Relaxed structures: amorphous SiO2/HfO2 with an oxide layer of 50% Sc and 50% Ti

Each slab has the added oxide between SiO2 below and HfO2 above. Learned potentials melted, quenched and relaxed it. DFT then relaxed only its middle, for up to 12 steps.

A slab (Hf24O110Sc4Si24Ti4), relaxed in r2SCAN:
166
Lattice="10.5 0 0 0 10.5 0 0 0 29" pbc="T T F"
O 6.418 1.572 5.431
O 4.098 6.416 5.432
O 6.151 4.342 5.457
O 1.29 6.825 5.476
O 8.534 3.008 5.604
O 9.166 7.465 5.576
O 7.341 9.453 5.738
O 0.769 2.7 6.003
Si 6.956 3.012 6
O 6.619 6.899 6.008
O 4.811 10.078 5.996
O 10.021 4.987 6.066
Si 5.498 5.743 6.064
Si 6.309 0.128 6.19
Si 10.364 6.546 6.207
Si 2.75 7.057 6.171
Si 7.791 7.989 6.291
Si 9.867 3.431 6.412
O 2.774 8.665 6.402
O 2.642 0.963 6.461
Si 3.431 10.082 6.825
Si 2.055 2.389 6.959
O 3.116 3.634 6.98
O 6.863 2.955 7.634
O 5.06 5.32 7.571
O 2.64 6.227 7.565
O 6.517 0.387 7.775
O 10.346 6.828 7.818
Si 3.524 4.917 7.924
O 8.091 8.083 7.899
O 9.66 3.035 7.986
O 3.594 10.123 8.431
O 1.585 2.335 8.517
Si 6.589 1.735 8.661
Si 9.029 7.041 8.738
O 8.13 5.674 8.912
O 10.254 0.47 9.03
Si 0.018 2.043 8.988
O 5.203 2.127 9.425
O 3.287 4.619 9.48
O 7.697 1.419 9.815
Si 3.189 9.877 9.979
O 9.455 7.806 10.067
O 1.755 9.271 10.276
Sc 10.343 9.512 10.371
O 9.976 2.568 10.491
Si 8.017 5.292 10.473
O 4.241 8.74 10.619
O 3.349 0.827 10.741
O 7.535 3.775 10.703
Si 4.543 1.918 10.886
Si 8.393 2.412 10.886
O 6.839 6.357 10.905
Si 3.193 4.668 11.069
O 9.366 5.418 11.381
O 4.119 3.389 11.578
O 3.705 6.162 11.564
O 1.721 4.471 11.695
Si 4.053 7.724 11.841
O 5.608 1.285 11.896
O 8.233 1.916 12.448
O 9.947 9.712 12.438
Si 6.655 6.604 12.469
Hf 0.248 5.21 12.739
O 5.425 7.653 12.772
O 3.099 8.452 12.965
O 6.424 5.145 13.098
O 0.83 7.039 13.105
O 7.954 7.278 13.115
Sc 6.599 0.707 13.403
O 9.379 4.145 13.848
O 0.218 1.315 13.869
Si 1.9 7.901 13.901
Ti 9.323 2.3 14.135
Ti 10.224 9.991 14.107
Hf 5.66 3.816 14.229
O 5.059 1.87 14.409
Si 8.184 7.405 14.715
O 1.242 9.125 14.717
O 8.021 1.195 14.792
O 1.368 4.645 14.769
O 4.115 4.777 14.777
O 8.744 8.919 14.906
O 6.308 9.86 14.943
O 2.747 6.981 14.997
O 9.339 6.339 15.154
Sc 4.816 8.639 15.237
Si 2.712 5.357 15.28
O 7.099 3.655 15.548
O 6.802 7.129 15.541
O 3.77 10.316 15.594
Si 4.096 1.384 15.673
Ti 9.095 4.652 15.821
O 2.727 2.245 15.865
O 9.889 2.986 15.989
O 9.93 0.059 16.205
Hf 7.933 10.239 16.265
Hf 1.359 3.266 16.926
O 2.605 5.175 16.917
O 5.013 1.783 17.032
O 4.983 8.117 17.136
O 7.961 5.036 17.306
O 10.445 5.032 17.305
O 5.419 4.992 17.437
O 10.391 8.23 17.383
O 2.342 8.444 17.369
Hf 0.987 9.987 17.37
O 7.821 1.342 17.619
Hf 6.658 3.248 17.634
Hf 6.538 6.784 17.64
Sc 1.283 6.749 17.742
O 7.635 8.767 17.683
O 0.714 1.576 17.75
O 2.805 3.216 18.542
O 2.641 10.483 18.662
Hf 9.468 1.733 18.803
Hf 3.896 4.97 18.779
Hf 3.841 8.547 18.759
Hf 3.986 1.427 18.866
Ti 9.224 4.989 18.893
Hf 9.151 8.261 18.897
O 8.103 3.383 19.049
O 2.791 6.645 19.071
O 8.005 6.59 19.092
O 10.181 10.198 19.148
O 5.326 3.176 19.276
O 0.011 3.442 19.303
O 10.48 6.633 19.348
O 5.293 6.829 19.291
O 5.124 10.248 19.295
O 4.076 1.507 20.936
O 9.326 1.507 20.939
O 4.076 5.009 20.937
O 9.326 5.008 20.939
O 4.077 8.507 20.936
O 9.326 8.505 20.938
O 1.353 1.504 21.139
O 6.605 1.506 21.134
O 1.354 5.004 21.137
O 6.605 5.005 21.133
O 1.354 8.504 21.136
O 6.604 8.506 21.133
Hf 0.242 3.253 21.425
Hf 5.493 3.257 21.419
Hf 0.241 6.753 21.424
Hf 5.492 6.756 21.419
Hf 0.243 10.252 21.424
Hf 5.493 10.257 21.421
Hf 2.829 1.503 22.524
Hf 8.078 1.505 22.524
Hf 2.829 5.003 22.524
Hf 8.079 5.005 22.524
Hf 2.83 8.502 22.523
Hf 8.078 8.505 22.523
O 4.125 3.255 22.892
O 6.933 3.257 22.947
O 9.374 3.257 22.898
O 1.685 6.753 22.948
O 4.126 6.756 22.895
O 6.934 6.756 22.945
O 9.375 6.756 22.898
O 1.684 10.252 22.949
O 4.126 10.255 22.893
O 6.933 10.256 22.946
O 9.375 10.254 22.896
O 1.684 3.254 22.952

A slab (Hf24O110Sc4Si24Ti4), relaxed in r2SCAN:
166
Lattice="10.5 0 0 0 10.5 0 0 0 29" pbc="T T F"
O 2.559 4.74 5.387
O 4.433 6.752 5.401
O 5.259 4.156 5.457
O 10.474 4.151 5.724
Si 4.066 5.213 5.835
O 2.59 8.597 5.834
O 5.955 1.586 5.941
O 5.133 9.379 5.897
O 7.864 3.404 6.135
O 10.284 9.016 6.112
Si 4.122 8.143 6.24
Si 6.244 3.152 6.321
Si 1.242 4.993 6.339
O 0.971 6.608 6.37
O 7.634 10.082 6.398
Si 1.165 8.214 6.541
Si 6.064 0.06 6.555
Si 9.262 3.897 6.799
Si 8.955 9.348 7.037
O 3.843 5.244 7.434
O 9.126 5.378 7.441
O 8.441 7.936 7.611
O 4.256 7.725 7.838
O 5.896 3.523 7.867
O 1.379 4.453 7.89
O 9.848 2.943 8.013
O 5.434 0.229 8.055
O 1.408 8.662 8.074
O 6.817 6.023 8.215
Si 8.358 6.497 8.291
O 9.446 10.3 8.251
Si 3.867 6.323 8.628
Si 6.134 4.733 8.928
Si 0.545 3.571 8.988
O 2.479 6.619 9.376
Si 2.006 8.168 9.501
Si 5.818 0.495 9.583
O 7.388 0.88 9.633
O 4.859 5.532 9.634
Si 8.902 0.318 9.723
O 1.413 2.481 9.771
O 9.019 6.616 9.767
O 10.297 4.408 10.143
O 4.687 1.529 10.166
O 6.901 4.09 10.194
O 9.786 1.503 10.325
O 3.204 8.956 10.25
O 0.711 8.234 10.427
O 5.694 9.642 10.439
Si 9.633 5.643 10.922
O 9.071 9.617 10.873
Si 0.736 1.739 11.11
Si 4.417 9.208 11.33
Si 0.017 9.207 11.484
Si 3.942 1.565 11.62
O 0.875 0.099 11.67
O 2.346 1.935 11.847
Si 7.12 4.366 11.792
O 8.39 5.36 11.9
O 0.255 6.044 12.002
O 3.92 0.018 12.198
O 4.978 8.062 12.286
O 7.748 2.978 12.437
O 4.781 2.572 12.518
O 5.87 5.1 12.504
O 2.648 6.95 12.494
O 0.005 2.332 12.592
O 0.263 8.427 12.898
Si 1.124 6.99 12.975
Hf 4.443 6.37 13.157
Si 9.051 2.655 13.342
Sc 1.67 0.804 13.582
O 3.632 4.782 14.213
O 8.715 1.373 14.314
Hf 4.687 2.978 14.437
O 9.286 3.92 14.374
O 2.785 2.046 14.544
O 1.19 6.377 14.5
O 2.178 9.639 14.566
O 5.213 1.037 14.928
O 6.345 3.816 15.129
O 4.491 7.061 15.139
O 9.243 7.069 15.077
Hf 10.23 5.299 15.341
O 0.538 1.164 15.534
Ti 9.242 0.749 15.947
Sc 3.076 5.343 16.027
O 10.074 9.439 16.029
O 7.689 9.946 15.96
O 1.227 4.207 16.134
Ti 1.46 9.566 16.125
O 6.95 7.257 16.236
Ti 8.608 8.156 16.246
Hf 5.802 10.427 16.292
Hf 2.096 2.395 16.379
O 3.783 3.483 16.474
Sc 7.493 3.977 16.541
Si 5.376 7.284 16.47
O 8.759 2.427 16.962
O 2.031 8.034 16.984
O 9.048 5.265 17.097
O 2.382 0.37 17.187
O 5.077 8.703 17.258
O 4.931 6.035 17.43
O 5.714 1.203 17.715
O 9.212 0.342 18.08
O 9.12 7.78 18.102
O 2.236 5.676 18.157
O 6.551 4.063 18.418
O 1.952 2.569 18.459
Hf 9.19 2.221 18.934
Hf 2.121 7.702 18.899
Hf 9.117 5.882 19.003
Hf 2.12 0.459 19.185
Hf 5.496 2.431 19.17
O 10.208 4.03 19.209
Ti 5.38 5.449 19.183
O 0.79 9.254 19.223
O 3.373 9.31 19.321
Hf 1.825 4.291 19.385
Hf 9.162 9.411 19.375
O 4.161 4.107 19.486
Sc 5.313 8.811 19.536
O 7.205 9.263 19.492
O 7.197 6.332 19.691
O 4.117 6.899 19.748
O 0.266 1.321 19.834
O 3.868 1.397 19.822
O 7.391 1.872 19.79
O 0.387 6.607 19.766
O 2.082 0.033 21.377
O 5.581 0.034 21.377
O 9.084 0.034 21.377
O 2.081 5.285 21.375
O 5.582 5.285 21.375
O 9.083 5.285 21.374
O 2.082 2.559 21.569
O 5.582 2.56 21.571
O 9.079 2.56 21.569
O 2.081 7.811 21.567
O 5.582 7.811 21.57
O 9.081 7.81 21.569
Hf 0.33 1.445 21.859
Hf 3.831 1.444 21.86
Hf 7.331 1.445 21.86
Hf 0.331 6.695 21.857
Hf 3.831 6.696 21.858
Hf 7.331 6.696 21.858
Hf 2.082 4.031 22.958
Hf 5.582 4.031 22.959
Hf 9.081 4.032 22.958
Hf 2.082 9.281 22.959
Hf 5.582 9.281 22.96
Hf 9.083 9.281 22.96
O 0.332 0.075 23.334
O 3.831 0.075 23.335
O 7.331 0.074 23.334
O 0.33 5.325 23.332
O 3.83 5.325 23.332
O 7.333 5.324 23.331
O 0.331 2.884 23.381
O 3.832 2.884 23.384
O 7.331 2.883 23.387
O 0.332 8.133 23.383
O 3.831 8.133 23.384
O 7.332 8.133 23.386

A slab (Hf24O110Sc4Si24Ti4), relaxed in r2SCAN:
166
Lattice="10.5 0 0 0 10.5 0 0 0 29" pbc="T T F"
O 8.712 0.802 5.325
O 0.924 1.578 5.44
O 3.571 0.845 5.492
O 3.072 6.178 5.481
O 9.361 3.34 5.567
O 2.744 3.464 5.581
O 6.132 10.405 5.723
O 8.337 8.736 5.766
Si 9.87 1.815 5.905
O 0.664 5.128 5.888
Si 2.43 1.911 6.009
O 8.807 6.131 5.976
O 4.128 8.732 5.951
Si 2.249 4.91 6.129
Si 7.721 10.218 6.069
Si 4.583 10.281 6.25
Si 9.651 4.77 6.311
Si 3.612 7.319 6.537
Si 8.448 7.494 6.807
O 4.711 6.505 7.415
O 9.931 1.533 7.508
O 7.008 7.413 7.501
O 2.352 7.602 7.547
O 2.51 1.845 7.636
O 7.852 10.403 7.681
O 2.392 4.998 7.754
O 4.439 0.126 7.853
O 9.295 4.494 7.883
O 9.434 7.773 8.085
O 7.606 2.42 8.177
O 6.715 4.896 8.265
Si 6.062 6.389 8.276
Si 8.604 1.15 8.362
Si 7.96 3.932 8.636
Si 2.115 6.365 8.586
Si 3.667 1.329 8.655
O 4.771 2.489 9.031
O 0.678 6.386 9.287
Si 9.979 7.423 9.537
O 8.908 0.961 9.9
O 3.132 6.376 9.875
O 6.251 6.574 9.926
O 3.333 0.965 10.201
O 7.961 4.332 10.252
O 8.844 6.759 10.422
O 10.495 8.685 10.409
Si 4.629 1.954 10.619
Si 7.539 5.874 10.701
O 5.843 1.147 11.194
Sc 7.753 0.955 11.469
Si 2.925 6.208 11.467
O 4.081 3.091 11.625
O 0.667 0.197 11.85
O 2.063 4.807 11.827
Si 10.104 9.465 11.758
O 8.573 9.746 12.064
O 4.355 6.001 12.234
O 2.178 7.427 12.184
O 7.418 6.02 12.314
Si 2.844 3.541 12.503
O 7.987 2.445 12.693
O 1.825 2.334 12.824
Si 1.306 0.844 13.167
O 10.447 8.678 13.238
O 5.831 4.038 13.412
Si 7.167 3.212 13.793
Ti 4.893 5.552 13.902
Si 7.773 6.039 13.888
Sc 1.985 8.166 13.931
O 2.343 10.31 13.933
O 3.169 4.156 14.006
O 0.13 1.092 14.271
O 8.206 4.501 14.3
O 8.984 6.997 14.382
Si 9.303 8.598 14.459
O 6.404 6.498 14.639
Sc 1.08 4.844 14.732
O 3.655 6.816 14.761
O 7.879 9.275 14.809
O 1.105 6.71 15.067
O 7.031 2.437 15.199
O 3.805 1.853 15.431
O 4.971 9.551 15.494
O 10.214 9.358 15.649
Si 10.482 0.494 15.766
O 5.084 4.69 15.872
Hf 3.275 10.483 15.883
Ti 3.692 3.557 15.967
O 10.302 4.3 16.094
Sc 8.41 3.357 16.247
O 2.423 8.609 16.186
O 2.341 4.788 16.29
Ti 2.726 6.803 16.329
Hf 6.631 9.184 16.323
O 9.474 1.517 16.513
O 1.325 0.722 16.69
O 8.083 5.258 17.103
Hf 6.146 5.613 17.35
O 6.742 7.549 17.484
O 6.853 0.185 17.676
O 4.085 6.674 17.707
O 4.016 0.233 17.813
O 3.891 3.073 17.819
O 6.478 3.432 17.89
Hf 10.215 5.237 17.899
O 9.424 7.235 17.934
O 9.153 3.303 18.227
O 1.387 6.599 18.181
Hf 5.508 1.697 18.266
Hf 0.094 1.811 18.347
O 9.754 10.217 18.259
Ti 0.062 8.576 18.499
O 1.065 3.748 18.656
O 1.753 8.875 19.208
O 1.759 1.418 19.439
O 6.637 5.522 19.413
Hf 3.043 7.007 19.401
Hf 7.94 7.154 19.442
Hf 8.057 0.033 19.503
Hf 2.813 3.306 19.489
Hf 3.067 10.359 19.538
Hf 7.739 3.724 19.551
O 6.913 1.745 19.743
O 7.08 8.856 19.786
O 3.649 5.134 19.95
O 9.257 5.279 19.863
O 9.504 1.557 20.028
O 4.268 1.683 19.977
O 4.139 8.637 20.006
O 9.613 8.505 20.053
O 2.969 3.418 21.629
O 8.224 3.437 21.629
O 2.975 6.908 21.635
O 8.227 6.936 21.627
O 2.968 10.431 21.638
O 8.221 10.425 21.637
O 0.246 3.43 21.831
O 5.498 3.428 21.817
O 0.254 6.93 21.828
O 5.5 6.924 21.818
O 0.247 10.427 21.843
O 5.493 10.429 21.832
Hf 4.377 1.679 22.119
Hf 9.634 1.68 22.121
Hf 4.378 5.174 22.113
Hf 9.634 5.182 22.114
Hf 4.386 8.673 22.116
Hf 9.634 8.677 22.126
Hf 1.718 3.426 23.218
Hf 6.962 3.432 23.209
Hf 1.717 6.922 23.22
Hf 6.968 6.927 23.209
Hf 1.719 10.425 23.227
Hf 6.965 10.429 23.217
O 3.008 1.679 23.595
O 5.815 1.685 23.642
O 8.254 1.686 23.583
O 0.565 5.18 23.647
O 3.007 5.165 23.589
O 5.813 5.178 23.638
O 8.255 5.186 23.58
O 3.01 8.669 23.583
O 5.819 8.675 23.641
O 8.257 8.678 23.593
O 0.567 1.68 23.651
O 0.569 8.672 23.657

A slab (Hf24O110Sc4Si24Ti4), relaxed in r2SCAN:
166
Lattice="10.5 0 0 0 10.5 0 0 0 29" pbc="T T F"
O 4.519 5.859 5.252
O 6.736 7.377 5.391
O 4.384 8.617 5.353
O 4.951 3.143 5.586
O 8.844 5.83 5.729
O 5.227 0.574 5.788
Si 5.155 7.275 5.775
O 8.979 3.137 5.928
O 2.621 10.382 6.04
O 0.638 4.596 6.185
Si 4.517 4.554 6.243
Si 8.043 7.101 6.325
Si 4.161 9.939 6.26
O 8.569 0.456 6.434
Si 9.541 4.578 6.444
O 9.036 8.365 6.388
O 1.422 2.11 6.495
Si 5.426 1.963 6.603
Si 8.461 1.982 6.95
O 3.075 4.313 6.936
Si 1.624 3.633 7.05
Si 1.598 0.597 7.076
O 6.899 2.22 7.169
Si 9.264 9.726 7.224
O 5.689 4.797 7.35
O 0.322 10.137 7.269
O 5.017 7.252 7.401
O 7.51 6.721 7.823
O 4.37 9.854 7.899
O 4.508 1.939 7.957
O 9.303 4.631 8.078
Si 6.006 6.187 8.122
O 9.339 2.092 8.331
O 2.257 0.732 8.555
O 1.1 3.578 8.603
Si 3.866 0.668 8.741
O 8.564 9.489 8.691
Si 10.008 3.449 8.963
O 5.65 6.021 9.659
O 4.32 0.593 10.271
Si 8.732 9.302 10.325
O 9.572 3.64 10.444
O 7.887 7.96 10.764
O 10.255 9.015 10.864
O 8.216 0.163 11.103
Si 4.99 6.384 11.069
O 4.484 7.933 11.113
O 3.894 5.38 11.652
Si 4.372 0.972 11.85
Si 9.333 4.19 11.934
O 2.125 8.538 11.95
O 8.671 5.67 12.023
O 3.173 2.04 12.119
O 6.219 6.296 12.147
Si 7.692 6.981 12.053
O 5.89 1.439 12.236
Si 0.546 8.663 12.253
Ti 7.712 1.317 12.44
Si 3.672 8.567 12.361
O 8.327 3.036 12.507
O 0.343 4.204 12.509
O 4.132 10.081 12.699
Ti 1.696 2.961 12.838
O 0.062 7.308 12.972
O 7.731 8.014 13.328
O 0.352 9.826 13.347
O 0.63 1.813 13.639
Sc 4.129 5.117 13.586
O 4.045 7.633 13.686
O 8.671 0.689 13.902
O 2.563 3.94 14.033
Si 10.27 0.55 14.2
O 5.572 4.128 14.54
Ti 10.084 6.842 14.701
O 5.312 1.432 15.051
O 8.364 6.093 15.112
Ti 7.636 7.99 15.152
Si 4.303 7.278 15.307
O 3.535 5.893 15.442
O 5.903 6.853 15.423
O 9.421 8.342 15.538
Si 5.221 2.912 15.611
O 0.906 6.269 15.609
O 0.181 0.445 15.771
Sc 1.896 4.559 15.937
Sc 6.912 5.105 16.006
O 2.919 0.562 16.1
Sc 4.79 10.354 16.054
O 0.16 3.647 16.201
O 3.775 8.486 16.206
O 6.723 9.166 16.216
O 3.803 3.286 16.384
O 6.6 3.18 16.495
Si 1.478 0.547 16.734
O 1.43 9.775 17.807
O 1.287 1.744 17.886
O 8.344 4.675 17.861
Hf 10.239 3.404 18.047
O 5.02 9.94 18.039
O 1.847 4.431 18.052
O 5.282 4.689 18.134
O 8.525 7.352 18.085
O 1.607 7.329 18.249
O 5.143 7.423 18.239
O 8.668 9.832 18.194
O 5.187 2.072 18.345
O 8.629 2.12 18.257
Hf 3.357 8.506 18.391
Hf 6.87 8.727 18.366
Hf 3.634 3.455 18.458
Hf 10.256 8.546 18.467
Hf 6.915 3.299 18.578
O 10.335 4.859 19.547
Hf 1.65 5.88 19.643
Hf 8.569 5.96 19.597
Hf 1.521 0.727 19.742
Hf 5.046 0.666 19.725
Hf 8.65 0.715 19.704
Hf 5.201 6.024 19.703
O 3.23 10.03 19.767
O 3.459 4.858 19.931
O 10.431 9.978 19.928
O 6.802 10.08 19.854
O 6.923 4.797 20.022
O 3.25 2.091 20.057
O 10.423 2.064 20.134
O 3.386 7.35 20.107
O 10.282 7.326 20.097
O 6.9 7.373 20.094
O 6.905 2.035 20.207
O 1.619 0.931 21.813
O 5.111 0.929 21.814
O 8.606 0.929 21.815
O 1.615 6.187 21.788
O 5.109 6.183 21.792
O 8.607 6.184 21.789
O 1.615 3.458 21.998
O 5.111 3.456 22.008
O 8.611 3.455 22.004
O 1.618 8.714 21.986
O 5.12 8.712 21.989
O 8.615 8.713 21.987
Hf 3.362 2.34 22.3
Hf 6.86 2.341 22.301
Hf 10.364 2.343 22.296
Hf 3.367 7.595 22.268
Hf 6.866 7.594 22.271
Hf 10.366 7.598 22.267
Hf 1.615 4.936 23.377
Hf 5.111 4.936 23.384
Hf 8.613 4.936 23.379
Hf 1.618 10.174 23.39
Hf 5.118 10.174 23.393
Hf 8.616 10.173 23.392
O 3.36 6.227 23.745
O 6.86 6.228 23.747
O 10.362 6.228 23.738
O 3.365 0.968 23.775
O 6.86 0.97 23.776
O 10.365 0.969 23.765
O 3.359 3.785 23.82
O 6.863 3.788 23.819
O 10.365 3.788 23.813
O 3.369 9.024 23.805
O 6.87 9.025 23.81
O 10.367 9.025 23.805

A slab (Hf24O110Sc4Si24Ti4), relaxed in r2SCAN:
166
Lattice="10.5 0 0 0 10.5 0 0 0 29" pbc="T T F"
O 7.79 6.24 5.422
O 10.41 6.859 5.412
O 4.939 6.402 5.474
O 6.233 4.165 5.647
O 9.533 4.225 5.753
O 2.525 7.428 5.797
O 0.733 9.463 5.784
O 2.498 0.951 5.962
O 7.831 2.153 6.044
Si 6.339 5.727 5.977
Si 9.263 5.832 6.005
O 10.414 1.648 6.069
Si 0.988 7.881 6.133
O 5.089 1.95 6.206
Si 1.001 0.464 6.41
Si 6.422 2.822 6.515
Si 9.294 2.764 6.478
Si 3.802 6.824 6.589
Si 3.625 1.691 6.874
O 2.949 3.075 7.361
O 3.467 5.588 7.623
O 6.349 5.993 7.584
O 9.305 6.053 7.629
O 4.55 7.909 7.554
O 0.857 7.606 7.735
O 0.977 0.293 8.016
O 1.061 4.887 7.972
O 3.947 0.714 8.107
O 9.174 3.035 8.102
O 6.599 3.22 8.102
O 7.126 8.416 8.059
Si 2.572 4.368 8.235
Si 5.906 7.375 8.289
Si 0.24 6.236 8.365
O 9.079 9.995 8.748
O 6.504 0.295 8.852
Si 7.905 3.385 9.079
Si 7.565 9.588 9.078
Si 0.035 10.238 9.317
Si 4.92 0.278 9.354
O 2.918 4.4 9.829
O 8.113 4.806 9.88
O 10.494 6.167 9.932
O 5.659 7.133 9.86
O 4.344 9.351 9.906
O 8.153 2.227 10.173
O 0.025 0.914 10.391
O 10.456 8.945 10.422
O 4.947 1.258 10.656
Si 9.123 5.768 10.718
O 7.698 9.398 10.682
O 3.256 6.943 10.819
Si 4.569 7.96 10.761
O 0.168 3.25 10.886
Si 9.551 2.038 10.99
Si 3.157 5.339 11.155
O 8.494 7.161 11.163
Si 9.055 8.688 11.298
O 1.857 4.93 12.149
O 4.377 4.937 12.078
O 9.666 5.173 12.12
Si 5.471 1.572 12.151
Si 0.405 4.168 12.167
O 5.157 8.329 12.2
O 6.354 2.939 12.263
O 9.076 1.942 12.498
O 9.07 9.141 12.839
O 6.434 0.536 13.02
O 4.129 1.751 13.088
Sc 5.727 4.582 13.433
Sc 6.359 9.02 13.521
O 0.55 3.517 13.665
Sc 7.674 2.359 13.792
O 7.76 4.682 13.769
O 7.091 7.136 14.116
Ti 2.084 4.489 14.428
Si 8.258 6.035 14.533
O 2.315 6.227 14.505
O 9.783 6.564 14.524
Sc 9.57 9.833 14.614
Si 4.399 2.094 14.669
O 9.502 1.296 14.849
O 5.824 2.863 14.79
O 3.286 3.254 15.02
O 5.023 5.652 15.074
O 5.092 8.59 15.145
Ti 10.113 2.841 15.508
O 0.74 9.07 15.46
O 4.287 0.76 15.556
Hf 0.891 7.11 15.595
O 7.913 9.387 15.577
Ti 5.961 6.911 15.777
O 8.475 3.391 15.884
O 0.927 4.451 15.9
O 7.766 5.962 16.117
Hf 4.497 9.717 16.734
O 0.18 2.289 17.161
O 10.274 7.437 17.245
O 2.507 7.948 17.153
O 6.022 8.268 17.409
O 6.156 0.303 17.522
O 2.784 5.425 17.521
O 5.853 5.75 17.541
Hf 7.695 4.373 17.574
Hf 7.773 9.507 17.556
O 9.688 10.319 17.564
O 2.73 10.473 17.632
Hf 0.999 9.271 17.751
Ti 4.369 4.452 17.908
O 9.706 4.876 17.924
O 3.094 2.993 18.025
O 5.853 3.234 17.971
Hf 1.174 4.043 17.974
O 8.188 2.633 18.644
Hf 9.791 1.422 18.916
O 8.085 7.943 18.856
Hf 9.738 6.612 18.992
Hf 2.689 6.904 19.002
Hf 2.623 1.371 19.111
Hf 6.357 1.593 19.078
Hf 6.202 7.039 19.13
O 4.391 7.812 19.337
O 0.961 7.943 19.308
O 0.951 0.102 19.434
O 7.939 0.255 19.439
O 0.921 2.593 19.43
O 7.784 5.504 19.408
O 4.396 5.228 19.508
O 1.069 5.447 19.48
O 4.508 0.854 19.56
O 2.71 3.721 21.105
O 6.208 3.72 21.105
O 9.709 3.72 21.106
O 2.707 8.97 21.107
O 6.209 8.97 21.108
O 9.709 8.97 21.108
O 2.71 0.996 21.301
O 6.212 0.995 21.301
O 9.709 0.994 21.306
O 2.712 6.246 21.298
O 6.209 6.245 21.302
O 9.71 6.244 21.305
Hf 0.961 5.132 21.589
Hf 4.46 5.131 21.59
Hf 7.958 5.132 21.59
Hf 0.96 10.381 21.593
Hf 4.46 10.382 21.59
Hf 7.959 10.381 21.595
Hf 2.711 2.468 22.688
Hf 6.21 2.466 22.689
Hf 9.71 2.466 22.69
Hf 2.711 7.715 22.689
Hf 6.209 7.716 22.691
Hf 9.711 7.716 22.691
O 0.96 1.319 23.116
O 4.461 1.319 23.115
O 7.959 1.319 23.12
O 0.96 3.758 23.059
O 4.459 3.759 23.061
O 7.956 3.758 23.061
O 0.963 6.566 23.114
O 4.46 6.568 23.117
O 7.958 6.569 23.115
O 0.96 9.006 23.063
O 4.456 9.009 23.06
O 7.959 9.008 23.066
